Relaxed surfaces of Ba4P2Li3Si (Pm)

Miller indices refer to the conventional cell with roughly a = 8.0 Å, b = 4.6 Å, c = 17.7 Å, beta = 98.7°. A slab's termination, or an adsorbate's site, needn't be the most stable one. Unless it was free, the lattice is the bulk crystal's, which may come from another functional.

A (001) slab (8 Ba, 6 Li, 4 P and 2 Si atoms), relaxed in RPBE with the first 8 atoms held:
20
Lattice="4.5989 0 0 0 7.9721 0 0 0 28.7943" pbc="T T F"
Ba 0 0.001 12.211
Ba 2.299 3.986 12.202
Li 0 5.354 14.324
Li 2.299 1.274 14.387
P 2.299 6.658 14.434
Si 0 2.646 14.476
Ba 2.299 4.016 16.451
Ba 0 7.951 16.478
Ba 0 0.047 7.86
Ba 2.299 3.947 7.851
Si 0 5.333 9.679
P 2.299 1.321 9.798
Li 2.299 6.686 9.917
Li 0 2.632 10.028
Li 0 2.654 18.658
Li 2.299 6.636 18.812
P 2.299 1.306 19.028
P 0 5.323 19.069
Ba 2.299 3.953 20.923
Ba 0 0.019 20.952

A (001) slab with N added as an adsorbate (16 Ba, 12 Li, 1 N, 8 P and 4 Si atoms), relaxed in RPBE with the first 28 atoms held:
41
Lattice="-9.1977 0 0 -4.5989 -7.9721 0 0 0 28.7943" pbc="T T F"
Ba -9.198 -7.953 6.592
Ba -4.599 -7.953 6.592
Ba -11.497 -4.019 6.621
Ba -6.898 -4.019 6.621
P -11.497 -6.666 8.516
P -6.898 -6.666 8.516
P -9.198 -2.649 8.475
P -4.599 -2.649 8.475
Li -6.898 -1.336 8.732
Li -2.299 -1.336 8.732
Li -9.198 -5.318 8.886
Li -4.599 -5.318 8.886
Ba -6.898 -3.956 11.094
Ba -2.299 -3.956 11.094
Ba -9.198 -0.021 11.066
Ba -4.599 -0.021 11.066
Si -9.198 -5.327 13.069
Si -4.599 -5.327 13.069
P -6.898 -1.315 13.11
P -2.299 -1.315 13.11
Li -11.497 -6.698 13.157
Li -6.898 -6.698 13.157
Li -9.198 -2.618 13.221
Li -4.599 -2.618 13.221
Ba -6.898 -3.986 15.343
Ba -2.299 -3.986 15.343
Ba -4.599 0.001 15.333
Ba 0 0.001 15.333
Li -4.599 -5.398 17.433
Li -9.198 -5.358 17.641
Li -6.919 -1.268 17.573
Li -2.279 -1.268 17.573
P -11.53 -6.677 17.749
P -6.865 -6.677 17.749
Si -4.599 -2.666 17.681
Si -9.198 -2.645 17.888
N -4.599 -2.557 19.535
Ba -4.599 -7.919 19.633
Ba -6.74 -3.972 19.714
Ba -2.457 -3.972 19.714
Ba -4.599 -0.077 19.697

A (001) slab with N added as an adsorbate (16 Ba, 12 Li, 1 N, 8 P and 4 Si atoms), relaxed in RPBE with the first 28 atoms held:
41
Lattice="-9.1977 0 0 -4.5989 -7.9721 0 0 0 28.7943" pbc="T T F"
Ba -9.198 -7.953 6.592
Ba -4.599 -7.953 6.592
Ba -11.497 -4.019 6.621
Ba -6.898 -4.019 6.621
P -11.497 -6.666 8.516
P -6.898 -6.666 8.516
P -9.198 -2.649 8.475
P -4.599 -2.649 8.475
Li -6.898 -1.336 8.732
Li -2.299 -1.336 8.732
Li -9.198 -5.318 8.886
Li -4.599 -5.318 8.886
Ba -6.898 -3.956 11.094
Ba -2.299 -3.956 11.094
Ba -9.198 -0.021 11.066
Ba -4.599 -0.021 11.066
Si -9.198 -5.327 13.069
Si -4.599 -5.327 13.069
P -6.898 -1.315 13.11
P -2.299 -1.315 13.11
Li -11.497 -6.698 13.157
Li -6.898 -6.698 13.157
Li -9.198 -2.618 13.221
Li -4.599 -2.618 13.221
Ba -6.898 -3.986 15.343
Ba -2.299 -3.986 15.343
Ba -4.599 0.001 15.333
Ba 0 0.001 15.333
Li -9.16 -5.443 17.469
Li -4.531 -5.377 17.603
Si -9.109 -2.711 17.638
Li -6.8 -1.268 17.553
P -11.407 -6.716 17.71
P -6.821 -6.677 17.802
Si -4.548 -2.688 17.883
Li -2.104 -1.355 17.866
N -9.873 -2.149 19.191
Ba -9.097 -7.956 19.619
Ba -6.973 -3.988 19.624
Ba -11.371 -4.028 19.742
Ba -13.718 -7.914 19.799

A (001) slab with N added as an adsorbate (16 Ba, 12 Li, 1 N, 8 P and 4 Si atoms), relaxed in RPBE with the first 28 atoms held:
41
Lattice="-9.1977 0 0 -4.5989 -7.9721 0 0 0 28.7943" pbc="T T F"
Ba -9.198 -7.925 6.61
Ba -4.599 -7.925 6.61
Ba -11.497 -4.026 6.601
Ba -6.898 -4.026 6.601
Si -9.198 -2.639 8.429
Si -4.599 -2.639 8.429
P -11.497 -6.651 8.548
P -6.898 -6.651 8.548
Li -6.898 -1.286 8.667
Li -2.299 -1.286 8.667
Li -9.198 -5.341 8.778
Li -4.599 -5.341 8.778
Ba -6.898 -3.986 10.952
Ba -2.299 -3.986 10.952
Ba -4.599 0.001 10.961
Ba 0 0.001 10.961
Li -11.497 -6.698 13.137
Li -6.898 -6.698 13.137
Li -9.198 -2.618 13.074
Li -4.599 -2.618 13.074
Si -9.198 -5.327 13.226
Si -4.599 -5.327 13.226
P -6.898 -1.315 13.184
P -2.299 -1.315 13.184
Ba -6.898 -3.956 15.201
Ba -2.299 -3.956 15.201
Ba -9.198 -0.021 15.228
Ba -4.599 -0.021 15.228
P -11.497 -6.651 17.442
Li -9.292 -5.368 17.397
Li -4.505 -5.368 17.397
Li -6.898 -1.212 17.5
P -6.898 -6.562 17.588
P -9.114 -2.694 17.611
P -4.682 -2.694 17.611
Li -2.299 -1.319 17.848
Ba -6.898 -4.007 19.313
Ba -2.299 -3.704 19.7
Ba -4.353 -0.132 19.716
Ba -0.246 -0.132 19.716
N -2.299 -1.327 20.049
